Relaxed structures from a DFT study of Si on C's site near the interface of SiO2 on the polar faces of 4H-SiC

They can include metastable forms and reference structures, such as a clean host or a free molecule. Learned potentials proposed many of the starting structures, and made any amorphous part.

A periodic cell (C90H8O63Si121, charge -2), relaxed in r2SCAN:
282
Lattice="11.0972 0 0 -0.4268 11.089 0 -0.8096 0.6209 25.9901" pbc="T T T"
C 4.063 4.647 0.481
C 4.93 1.647 0.631
C 3.176 7.64 0.615
C 7.963 1.056 0.724
C 1.893 2.395 0.74
C 0.98 5.31 0.719
C 6.165 6.872 0.684
C 8.281 9.036 0.691
C 2.319 10.573 0.743
C 10.855 0.116 0.752
C 10.015 3.066 0.767
C 7.034 3.902 0.759
C 9.186 6.074 0.798
C 0.187 8.297 0.787
C 5.306 9.827 0.771
Si 3.632 2.912 1.225
Si 2.767 5.865 1.162
Si 6.59 2.19 1.337
Si 5.735 5.138 1.287
Si 7.858 7.33 1.343
Si 4.883 8.094 1.327
Si 1.898 8.83 1.329
Si 7.037 10.331 1.267
Si 4.035 11.056 1.35
Si 1.46 0.677 1.371
Si 0.608 3.582 1.376
Si 8.739 4.326 1.372
Si -0.224 6.594 1.424
Si 9.986 9.507 1.372
Si 9.644 1.374 1.485
C 2.754 5.847 3.108
C 1.47 0.67 3.247
C 6.591 2.155 3.217
C 3.616 2.905 3.151
C 0.617 3.615 3.246
C 8.735 4.36 3.244
C 5.728 5.117 3.181
C 7.877 7.321 3.221
C 4.878 8.079 3.203
C 1.906 8.807 3.215
C 10 9.528 3.249
C 7.036 10.312 3.178
C 4.035 11.044 3.225
C 9.6 1.396 3.315
C -0.224 6.58 3.272
Si 6.174 0.428 3.845
Si 3.182 1.181 3.843
Si 5.308 3.389 3.82
Si 2.334 4.129 3.809
Si 7.435 5.595 3.841
Si 4.447 6.345 3.802
Si 1.496 7.069 3.836
Si 6.589 8.573 3.82
Si 3.608 9.311 3.849
Si 0.209 1.899 3.894
Si 8.294 2.63 3.875
Si 10.447 4.847 3.874
Si 9.581 7.807 3.872
Si 0.621 10.028 3.865
Si 8.722 10.759 3.881
C 6.164 0.406 5.738
C 3.179 1.16 5.746
C 5.305 3.369 5.726
C 2.336 4.114 5.719
C 7.436 5.586 5.731
C 4.445 6.329 5.71
C 1.486 7.062 5.729
C 6.585 8.551 5.721
C 3.602 9.289 5.742
C 0.194 1.889 5.774
C 8.292 2.623 5.753
C 10.435 4.841 5.754
C 9.578 7.797 5.757
C 0.617 10.019 5.759
C 8.721 10.746 5.762
Si 5.725 5.102 6.346
Si 1.475 0.663 6.384
Si 9.574 1.388 6.371
Si 6.583 2.131 6.359
Si 3.605 2.885 6.367
Si 0.634 3.621 6.367
Si 8.721 4.353 6.356
Si 2.754 5.835 6.366
Si -0.22 6.57 6.358
Si 7.858 7.318 6.351
Si 4.88 8.054 6.353
Si 1.903 8.787 6.37
Si 10.007 9.524 6.383
Si 7.012 10.269 6.375
Si 4.031 11.014 6.373
C 9.574 1.397 8.249
C 6.583 2.133 8.242
C 0.64 3.631 8.249
C 8.729 4.362 8.237
C 5.726 5.115 8.233
C -0.215 6.585 8.238
C 7.862 7.335 8.231
C 4.885 8.061 8.249
C 1.472 0.678 8.273
C 3.607 2.897 8.268
C 2.756 5.847 8.27
C 1.905 8.794 8.262
C 10.012 9.54 8.271
C 7.02 10.28 8.266
C 4.032 11.024 8.277
Si 10.034 3.115 8.843
Si 6.994 3.864 8.827
Si 9.161 6.117 8.82
Si 7.87 0.921 8.899
Si 4.883 1.67 8.907
Si 1.907 2.407 8.911
Si 4.033 4.62 8.907
Si 1.05 5.351 8.9
Si 6.164 6.835 8.882
Si 3.188 7.572 8.906
Si 0.199 8.306 8.89
Si 8.301 9.052 8.893
Si 5.319 9.778 8.89
Si 2.313 10.525 8.887
Si -0.666 11.272 8.899
C 10.046 3.112 10.708
C 6.994 3.865 10.682
C 9.162 6.134 10.671
C 7.876 0.935 10.814
C 4.886 1.688 10.824
C 1.909 2.428 10.823
C 4.038 4.634 10.815
C 1.05 5.356 10.816
C 6.172 6.84 10.787
C 3.194 7.584 10.82
C 0.202 8.306 10.782
C 8.309 9.061 10.79
C 5.333 9.775 10.789
C 2.296 10.533 10.772
C -0.666 11.288 10.794
Si 8.734 4.374 11.109
Si 4.02 11.012 11.321
Si 1.466 0.702 11.416
Si 9.585 1.44 11.44
Si 6.607 2.183 11.439
Si 5.775 5.096 11.392
Si 2.761 5.861 11.448
Si -0.264 6.575 11.392
Si 7.889 7.315 11.389
Si 1.898 8.805 11.425
Si 10.029 9.553 11.394
Si 7.036 10.29 11.432
Si 3.602 2.927 11.485
Si 0.594 3.632 11.456
Si 4.902 8.06 11.469
C 8.746 4.369 12.836
C 1.413 0.724 13.29
C 5.826 5.059 13.278
C -0.305 6.532 13.293
C 7.905 7.282 13.291
C 1.838 8.748 13.316
C 10.064 9.561 13.275
C 7.111 10.261 13.327
C 9.549 1.464 13.41
C 6.672 2.231 13.379
C 0.545 3.638 13.419
C 2.761 5.886 13.36
C 4.934 7.979 13.431
C 3.551 3.027 13.451
Si 4.024 10.973 13.566
Si 7.635 5.455 13.818
Si 9.602 7.823 13.843
Si 8.369 2.915 13.89
Si 10.193 4.815 13.863
Si 4.557 6.242 13.928
Si 1.369 7.048 13.908
Si 0.651 10.066 13.907
Si 8.792 10.766 13.924
Si 0.147 1.893 13.988
Si 5.35 3.405 13.95
Si 2.216 4.247 14.034
Si 6.67 8.524 13.975
Si 6.463 0.517 14.066
Si 2.979 1.389 14.083
Si 3.488 8.94 14.168
C 8.726 4.42 15.165
H 1.226 7.072 15.365
O 9.543 7.941 15.487
O 5.501 3.567 15.599
O 4.725 6.086 15.577
O 6.991 8.579 15.618
O 0.751 10.256 15.557
O 8.789 10.509 15.567
O 6.419 0.491 15.689
O 2.75 1.367 15.723
O 0.234 1.622 15.669
O 1.978 4.476 15.668
O 3.219 8.646 15.755
Si 8.498 9.007 16.134
Si 1.419 0.618 16.276
H 8.71 4.455 16.252
Si 5.153 4.84 16.531
H 10.271 1.697 17.043
Si 2.365 5.024 17.14
Si 6.257 0.772 17.242
O 2.365 6.631 17.301
Si 3.003 8.116 17.259
O 3.857 4.471 17.436
O 7.38 1.885 17.533
O 4.848 1.445 17.727
O 6.246 5.223 17.663
O 8.747 8.96 17.713
O 4.486 8.133 17.898
O 1.165 11.488 17.868
O 9.983 1.516 17.953
O 6.016 10.406 17.962
O 2.024 9.055 18.148
O 1.452 4.409 18.327
Si 8.634 2.191 18.48
O 8.81 3.807 18.583
Si 5.539 9.042 18.705
O 8.964 6.517 18.782
Si 8.379 8.021 18.969
Si 1.444 10.319 18.979
O 6.766 8.055 19.063
Si 4.539 2.178 19.15
Si 5.871 5.002 19.261
O 2.973 2.52 19.364
O 5.452 3.456 19.454
Si 8.718 5.103 19.547
Si 1.851 3.625 19.697
H 4.83 5.91 19.732
O 0.032 10.047 19.702
O 8.225 1.481 19.869
O 7.216 5.206 20.144
O 4.83 9.488 20.075
O 2.498 10.666 20.187
O 5.011 1.102 20.253
O 0.491 2.959 20.277
O 8.991 8.667 20.306
O 9.8 4.897 20.724
Si 4.05 10.742 20.705
O 2.409 4.638 20.865
Si 10.071 9.723 20.875
Si 8.683 1.194 21.378
Si -0.525 3.623 21.373
O 9.277 11.024 21.415
O 1.053 6.707 21.736
O 9.502 2.521 21.826
O -0.235 9.023 22.095
Si 1.666 5.266 22.176
O 7.337 0.947 22.252
O 4.495 10.698 22.257
O 0.434 4.24 22.541
Si 0.204 7.633 22.766
Si 5.608 11.54 23.106
O 9.972 6.795 23.191
O 2.566 5.553 23.479
O 5.215 1.599 23.845
O 1.162 7.912 24.038
O 8.853 4.464 24.075
O 4.085 3.714 24.192
O 2.614 1.59 24.342
O 9.776 2.039 24.324
O 5.093 6.002 24.291
O 3.945 8.197 24.255
O 6.682 8.261 24.255
O 2.381 10.123 24.309
O 8.698 10.396 24.314
O 6.148 10.655 24.323
O -0.002 11.238 24.319
Si 9.597 5.881 24.47
Si 3.689 5.194 24.604
Si 4.055 2.226 24.756
Si 5.33 7.524 24.816
Si 2.452 8.574 24.768
Si 7.318 9.679 24.841
Si 1.498 11.326 24.899
Si 9.636 11.631 24.893
Si 8.802 3.135 25.044
O 7.446 2.162 25.305
O -0.083 5.682 25.272
O 8.55 6.774 25.334
H 1.001 3.03 25.636
H 6.261 4.509 25.655
H -0.646 8.872 25.683
H 4.46 10.459 25.67

A periodic cell (C90H8O63Si121, charge +2), relaxed in r2SCAN:
282
Lattice="11.0972 0 0 -0.4268 11.089 0 -0.8096 0.6209 25.9901" pbc="T T T"
C 4.068 4.655 0.49
C 4.94 1.657 0.647
C 3.182 7.648 0.615
C 7.972 1.059 0.731
C 0.982 5.322 0.719
C 6.169 6.884 0.686
C 8.289 9.047 0.694
C 10.862 0.135 0.755
C 1.897 2.405 0.755
C 10.024 3.072 0.778
C 7.046 3.912 0.766
C 9.197 6.089 0.811
C 0.198 8.313 0.795
C 5.314 9.84 0.781
C 2.329 10.584 0.752
Si 3.637 2.923 1.224
Si 2.766 5.876 1.152
Si 6.609 2.198 1.334
Si 5.749 5.152 1.272
Si 7.866 7.342 1.339
Si 4.89 8.107 1.317
Si 1.911 8.842 1.33
Si 7.047 10.342 1.258
Si 1.471 0.685 1.367
Si 0.617 3.601 1.371
Si 8.751 4.34 1.378
Si -0.21 6.609 1.423
Si 9.997 9.522 1.363
Si 4.045 11.066 1.353
Si 9.647 1.387 1.485
C 2.772 5.871 3.118
C 6.616 2.179 3.23
C 3.64 2.926 3.159
C 5.749 5.138 3.184
C 7.896 7.346 3.228
C 4.899 8.098 3.21
C 1.928 8.833 3.227
C 7.056 10.338 3.187
C 4.055 11.063 3.239
C 1.49 0.696 3.256
C 9.624 1.415 3.326
C 0.64 3.636 3.258
C 8.757 4.384 3.257
C -0.198 6.6 3.283
C 10.023 9.548 3.253
Si 6.194 0.457 3.845
Si 3.207 1.207 3.843
Si 5.332 3.416 3.826
Si 2.362 4.156 3.806
Si 7.46 5.622 3.838
Si 4.471 6.368 3.807
Si 1.521 7.101 3.838
Si 6.614 8.598 3.821
Si 0.234 1.923 3.908
Si 8.323 2.661 3.875
Si 10.469 4.873 3.878
Si 9.605 7.832 3.875
Si 3.63 9.334 3.851
Si 0.643 10.054 3.867
Si 8.75 10.777 3.885
C 5.343 3.415 5.738
C 2.373 4.161 5.73
C 7.472 5.628 5.74
C 4.484 6.375 5.724
C 1.525 7.109 5.747
C 6.62 8.596 5.731
C 6.202 0.45 5.753
C 3.216 1.206 5.761
C 0.234 1.929 5.794
C 8.331 2.664 5.765
C 10.475 4.883 5.766
C 9.616 7.84 5.767
C 3.639 9.336 5.76
C 0.655 10.062 5.774
C 8.757 10.786 5.776
Si 5.761 5.146 6.347
Si 7.896 7.359 6.349
Si 1.515 0.701 6.392
Si 9.613 1.427 6.373
Si 6.62 2.175 6.355
Si 3.643 2.931 6.368
Si 0.672 3.663 6.369
Si 8.761 4.396 6.356
Si 2.794 5.88 6.371
Si -0.183 6.613 6.36
Si 4.917 8.097 6.355
Si 1.94 8.833 6.379
Si 10.045 9.564 6.388
Si 7.05 10.307 6.376
Si 4.07 11.06 6.371
C 8.772 4.399 8.244
C 5.764 5.153 8.244
C -0.171 6.624 8.248
C 7.901 7.371 8.237
C 1.521 0.71 8.305
C 9.62 1.428 8.257
C 6.626 2.172 8.254
C 3.648 2.932 8.285
C 0.683 3.667 8.258
C 2.797 5.884 8.284
C 4.925 8.098 8.27
C 1.95 8.839 8.293
C 10.058 9.574 8.285
C 7.061 10.314 8.286
C 4.078 11.061 8.305
Si 10.077 3.147 8.839
Si 7.038 3.908 8.821
Si 9.205 6.156 8.816
Si -0.195 0.215 8.909
Si 7.918 0.957 8.892
Si 4.928 1.716 8.893
Si 1.946 2.446 8.921
Si 4.073 4.657 8.913
Si 1.09 5.386 8.904
Si 6.207 6.869 8.886
Si 3.228 7.604 8.918
Si 0.241 8.34 8.904
Si 8.351 9.078 8.892
Si 5.364 9.807 8.887
Si 2.365 10.562 8.904
C 10.088 3.136 10.708
C 7.035 3.906 10.68
C 9.208 6.168 10.67
C 7.921 0.961 10.813
C 1.948 2.461 10.84
C 4.079 4.66 10.832
C 1.088 5.384 10.824
C 6.21 6.874 10.799
C 3.236 7.609 10.839
C 0.256 8.343 10.808
C 8.367 9.079 10.799
C 5.379 9.806 10.848
C -0.611 11.319 10.816
C 4.935 1.732 10.874
C 2.38 10.574 10.871
Si 8.783 4.408 11.095
Si 4.116 11.071 11.216
Si 9.628 1.469 11.438
Si 6.679 2.233 11.413
Si 5.815 5.135 11.395
Si -0.216 6.606 11.395
Si 7.932 7.337 11.389
Si 10.084 9.586 11.414
Si 7.111 10.309 11.409
Si 1.512 0.752 11.45
Si 3.622 2.972 11.51
Si 0.631 3.667 11.456
Si 2.793 5.886 11.461
Si 4.933 8.072 11.494
Si 1.954 8.822 11.466
C 8.79 4.406 12.821
C 1.477 0.767 13.318
C 5.87 5.094 13.285
C -0.261 6.573 13.297
C 7.952 7.31 13.291
C 10.117 9.598 13.299
C 7.166 10.263 13.308
C 9.581 1.488 13.41
C 6.713 2.284 13.365
C 0.575 3.667 13.417
C 2.796 5.919 13.37
C 4.969 8.007 13.45
C 1.911 8.808 13.352
C 3.596 3.063 13.468
Si 6.55 0.549 13.827
Si 7.683 5.482 13.813
Si 8.431 2.967 13.881
Si 10.232 4.853 13.859
Si 1.408 7.082 13.936
Si 9.645 7.857 13.868
Si 0.706 10.112 13.947
Si 0.168 1.931 14.018
Si 5.381 3.456 13.987
Si 4.587 6.256 13.952
Si 6.708 8.52 13.982
Si 8.847 10.793 13.952
Si 2.232 4.289 14.05
Si 2.961 1.497 14.187
Si 3.527 8.872 14.282
Si 4.062 11.015 14.296
C 8.767 4.458 15.159
O 5.841 0.4 15.438
H 1.228 7.09 15.383
O 9.575 7.976 15.499
O 5.538 3.583 15.62
O 4.74 6.081 15.581
O 7.011 8.594 15.607
O 0.824 10.324 15.582
O 8.763 10.531 15.582
O 0.17 1.626 15.676
O 1.923 4.501 15.654
O 2.643 1.568 15.805
O 3.216 8.456 15.81
H 8.748 4.485 16.244
Si 8.512 9.016 16.165
Si 1.376 0.684 16.349
Si 5.125 4.846 16.569
H 10.206 1.69 17.036
Si 6.075 0.623 17.144
O 7.357 1.574 17.243
Si 2.292 4.957 17.172
Si 2.922 8.005 17.342
O 3.804 4.434 17.403
O 2.224 6.556 17.367
O 4.763 1.369 17.696
O 6.183 5.26 17.701
O 8.734 8.937 17.732
O 5.818 10.216 17.712
O 9.895 1.459 17.925
O 1.134 11.499 17.915
O 4.388 7.945 18.002
O 1.975 9.049 18.118
O 1.393 4.266 18.311
Si 8.477 2.058 18.357
O 8.553 3.685 18.43
O 8.884 6.403 18.652
Si 5.474 8.92 18.676
Si 8.361 7.915 18.941
O 6.746 8 19.009
Si 1.401 10.287 19.002
Si 4.52 2.116 19.147
O 5.49 3.365 19.346
Si 5.839 4.943 19.298
O 2.975 2.473 19.373
Si 8.647 4.981 19.424
Si 1.813 3.531 19.711
O -0.017 9.993 19.68
O 8.041 1.377 19.75
H 4.766 5.775 19.828
O 4.859 9.482 20.037
O 7.202 5.143 20.144
O 5.005 1.037 20.226
O 2.479 10.601 20.188
O 0.496 2.797 20.289
O 9.015 8.491 20.286
O 9.806 4.739 20.509
Si 4.03 10.689 20.701
Si 10.014 9.638 20.842
O 2.338 4.583 20.853
Si 8.57 1.111 21.262
Si -0.575 3.51 21.296
O 9.139 10.921 21.288
O 9.41 2.427 21.71
O 1.029 6.677 21.742
O -0.268 9.014 22.089
O 7.263 0.891 22.192
Si 1.588 5.209 22.164
O 4.449 10.642 22.256
O 0.323 4.2 22.48
Si 0.195 7.628 22.758
Si 5.568 11.492 23.089
O 9.965 6.79 23.197
O 2.497 5.452 23.484
O 5.194 1.555 23.845
O 1.166 7.919 24.027
O 8.82 4.48 24.1
O 4.149 3.717 24.225
O 9.778 2.061 24.308
O 5.056 6.019 24.284
O 3.95 8.225 24.258
O 6.696 8.251 24.269
O 2.381 10.143 24.324
O 8.7 10.411 24.321
O 6.139 10.641 24.32
O -0.002 11.253 24.326
O 2.606 1.623 24.372
Si 9.591 5.887 24.473
Si 3.669 5.186 24.582
Si 4.068 2.225 24.756
Si 5.326 7.534 24.803
Si 2.45 8.587 24.751
Si 7.323 9.68 24.83
Si 1.497 11.346 24.896
Si 9.634 11.652 24.877
Si 8.802 3.141 25.04
O 7.456 2.151 25.322
O -0.087 5.676 25.281
O 8.566 6.792 25.355
H 1.007 3.038 25.649
H 6.269 4.519 25.66
H -0.629 8.887 25.689
H 4.47 10.473 25.679

A periodic cell (C90H8O63Si121, charge +2), relaxed in r2SCAN:
282
Lattice="11.0972 0 0 -0.4268 11.089 0 -0.8096 0.6209 25.9901" pbc="T T T"
C 4.061 4.639 0.485
C 4.925 1.64 0.634
C 3.175 7.627 0.607
C 10.853 0.109 0.747
C 7.963 1.041 0.708
C 1.885 2.385 0.737
C 0.97 5.298 0.698
C 6.164 6.865 0.68
C 8.281 9.025 0.687
C 2.319 10.562 0.736
C 10.012 3.05 0.766
C 7.032 3.889 0.754
C 9.189 6.062 0.785
C 0.188 8.29 0.78
C 5.302 9.819 0.763
Si 2.756 5.861 1.147
Si 3.623 2.906 1.214
Si 7.031 10.324 1.244
Si 6.59 2.177 1.323
Si 5.737 5.134 1.27
Si 7.853 7.328 1.334
Si 4.878 8.089 1.31
Si 1.9 8.823 1.319
Si 4.03 11.047 1.34
Si 1.459 0.663 1.356
Si 0.6 3.578 1.363
Si 8.735 4.315 1.368
Si -0.224 6.595 1.417
Si 9.983 9.501 1.359
Si 9.633 1.365 1.474
C 3.62 2.903 3.144
C 2.751 5.846 3.103
C 1.471 0.672 3.239
C 6.598 2.152 3.212
C 0.62 3.612 3.242
C 8.737 4.359 3.242
C 5.731 5.113 3.173
C 7.881 7.319 3.215
C 4.881 8.073 3.196
C 1.907 8.808 3.21
C 10.004 9.522 3.241
C 7.038 10.313 3.168
C 4.036 11.038 3.22
C 9.604 1.39 3.31
C -0.219 6.573 3.267
Si 6.171 0.432 3.837
Si 3.186 1.183 3.833
Si 5.31 3.391 3.818
Si 2.34 4.131 3.799
Si 7.438 5.597 3.834
Si 4.449 6.344 3.799
Si 1.5 7.077 3.829
Si 6.592 8.575 3.813
Si 3.608 9.311 3.841
Si 0.211 1.899 3.898
Si 8.3 2.636 3.867
Si 10.445 4.847 3.87
Si 9.583 7.81 3.871
Si 0.622 10.031 3.858
Si 8.728 10.755 3.875
C 6.174 0.421 5.732
C 3.187 1.178 5.739
C 8.302 2.637 5.749
C 5.316 3.385 5.721
C 2.344 4.132 5.713
C 7.445 5.6 5.729
C 4.455 6.344 5.705
C 1.496 7.077 5.726
C 6.594 8.569 5.714
C 3.611 9.307 5.738
C 0.203 1.904 5.774
C 10.446 4.855 5.752
C 9.589 7.812 5.755
C 0.626 10.035 5.755
C 8.731 10.76 5.758
Si 6.593 2.143 6.35
Si 5.733 5.114 6.34
Si 7.868 7.332 6.343
Si 4.887 8.066 6.343
Si 1.484 0.675 6.377
Si 9.585 1.401 6.366
Si 3.614 2.9 6.359
Si 0.643 3.634 6.362
Si 8.732 4.366 6.353
Si 2.765 5.848 6.361
Si -0.212 6.582 6.353
Si 1.911 8.799 6.363
Si 10.017 9.537 6.379
Si 7.023 10.282 6.367
Si 4.041 11.03 6.365
C 9.582 1.401 8.245
C 6.591 2.139 8.234
C 0.647 3.637 8.246
C 8.736 4.367 8.235
C 5.73 5.12 8.228
C -0.209 6.589 8.234
C 7.865 7.342 8.224
C 4.888 8.064 8.24
C 1.478 0.685 8.269
C 3.613 2.901 8.261
C 2.761 5.851 8.266
C 1.908 8.798 8.254
C 10.018 9.546 8.27
C 7.025 10.288 8.26
C 4.037 11.028 8.271
Si 10.043 3.117 8.837
Si 6.999 3.868 8.82
Si 9.166 6.125 8.811
Si 7.878 0.925 8.89
Si 4.892 1.677 8.894
Si 1.914 2.411 8.905
Si 4.038 4.621 8.9
Si 1.055 5.355 8.897
Si 6.168 6.838 8.873
Si 3.192 7.574 8.898
Si 0.202 8.307 8.886
Si 8.305 9.054 8.887
Si 5.326 9.776 8.876
Si 2.317 10.522 8.874
Si -0.658 11.276 8.895
C 10.052 3.107 10.705
C 6.992 3.863 10.676
C 9.161 6.136 10.662
C 7.88 0.932 10.808
C 4.891 1.691 10.82
C 1.912 2.425 10.823
C 4.041 4.629 10.815
C 1.05 5.353 10.814
C 6.168 6.84 10.779
C 3.192 7.579 10.815
C 0.195 8.303 10.783
C 8.307 9.059 10.792
C 5.335 9.768 10.776
C 2.295 10.522 10.761
C -0.661 11.289 10.799
Si 8.735 4.375 11.092
Si 4.025 11.009 11.286
Si 1.481 0.7 11.408
Si 9.586 1.439 11.437
Si 6.619 2.18 11.428
Si 5.776 5.104 11.383
Si 2.759 5.857 11.449
Si -0.263 6.572 11.388
Si 7.882 7.316 11.384
Si 1.892 8.796 11.423
Si 10.026 9.555 11.394
Si 7.029 10.294 11.423
Si 3.603 2.925 11.48
Si 0.602 3.634 11.45
Si 4.896 8.06 11.464
C 8.758 4.374 12.818
C 1.462 0.711 13.288
C 5.837 5.08 13.268
C -0.306 6.534 13.293
C 7.904 7.29 13.286
C 1.829 8.742 13.311
C 10.049 9.565 13.273
C 7.07 10.271 13.322
C 9.569 1.461 13.415
C 6.688 2.246 13.377
C 0.559 3.638 13.416
C 2.772 5.884 13.359
C 4.93 7.996 13.427
C 3.584 3.027 13.455
Si 4.017 10.944 13.523
Si 7.647 5.462 13.806
Si 8.391 2.942 13.886
Si 10.193 4.821 13.859
Si 4.558 6.252 13.946
Si 1.365 7.043 13.919
Si 9.595 7.827 13.863
Si 0.642 10.062 13.925
Si 8.782 10.776 13.947
Si 0.169 1.905 14.024
Si 5.373 3.439 13.982
Si 6.661 8.526 13.992
Si 6.465 0.567 14.089
Si 2.993 1.427 14.127
Si 2.216 4.258 14.059
Si 3.461 8.929 14.198
C 8.732 4.438 15.156
H 1.228 7.072 15.373
O 9.539 7.954 15.493
O 5.535 3.597 15.609
O 4.751 6.098 15.576
O 6.988 8.58 15.616
O 0.747 10.262 15.56
O 8.765 10.514 15.572
O 6.33 0.479 15.681
O 2.778 1.343 15.74
O 0.274 1.634 15.676
O 1.953 4.482 15.67
O 3.204 8.646 15.767
H 8.713 4.47 16.242
Si 8.489 9.009 16.165
Si 1.431 0.607 16.315
Si 5.159 4.861 16.564
H 10.332 1.788 17.126
Si 2.351 5.021 17.163
Si 6.263 0.754 17.268
O 2.354 6.629 17.283
Si 2.997 8.112 17.29
O 3.845 4.463 17.414
O 7.44 1.827 17.465
O 4.875 1.451 17.75
O 6.24 5.248 17.688
O 8.742 8.964 17.73
O 4.486 8.12 17.896
O 6.023 10.376 17.939
O 1.178 11.484 17.889
O 10.018 1.535 18.004
O 2.018 9.057 18.156
O 1.444 4.394 18.336
Si 8.635 2.188 18.485
O 8.774 3.808 18.556
Si 5.54 9.025 18.715
O 8.967 6.512 18.766
Si 8.378 8.008 18.988
Si 1.44 10.31 19.014
O 6.765 8.037 19.064
Si 4.552 2.18 19.179
Si 5.88 5.011 19.299
O 2.986 2.523 19.361
O 5.471 3.458 19.455
Si 8.723 5.099 19.538
Si 1.853 3.611 19.712
O 0.019 10.041 19.704
H 4.827 5.906 19.767
O 8.187 1.481 19.862
O 4.829 9.491 20.071
O 7.233 5.214 20.163
O 2.493 10.658 20.212
O 5.01 1.099 20.279
O 0.503 2.931 20.294
O 8.986 8.654 20.322
O 9.822 4.883 20.694
Si 4.047 10.736 20.718
O 2.406 4.634 20.873
Si 10.057 9.725 20.88
Si 8.668 1.196 21.367
Si -0.524 3.61 21.367
O 9.262 11.027 21.41
O 1.053 6.713 21.739
O 9.485 2.523 21.821
O -0.244 9.036 22.108
Si 1.652 5.264 22.171
O 7.336 0.942 22.264
O 4.492 10.678 22.272
O 0.417 4.245 22.547
Si 0.196 7.639 22.753
Si 5.608 11.524 23.101
O 9.963 6.794 23.185
O 2.55 5.551 23.488
O 5.224 1.578 23.867
O 1.143 7.908 24.048
O 8.826 4.462 24.088
O 4.087 3.705 24.204
O 9.783 2.034 24.323
O 5.098 5.985 24.302
O 3.945 8.178 24.253
O 6.696 8.238 24.263
O 2.393 10.114 24.317
O 8.705 10.378 24.321
O 6.146 10.641 24.332
O -0.001 11.222 24.317
O 2.61 1.587 24.351
Si 9.588 5.875 24.444
Si 3.685 5.188 24.583
Si 4.056 2.215 24.741
Si 2.448 8.558 24.743
Si 5.332 7.512 24.796
Si 7.32 9.665 24.822
Si 1.5 11.315 24.878
Si 9.637 11.62 24.871
Si 8.802 3.121 25.027
O 7.452 2.134 25.31
O -0.098 5.678 25.274
O 8.56 6.769 25.343
H 0.994 3.019 25.632
H 6.256 4.497 25.649
H -0.642 8.863 25.675
H 4.458 10.448 25.661
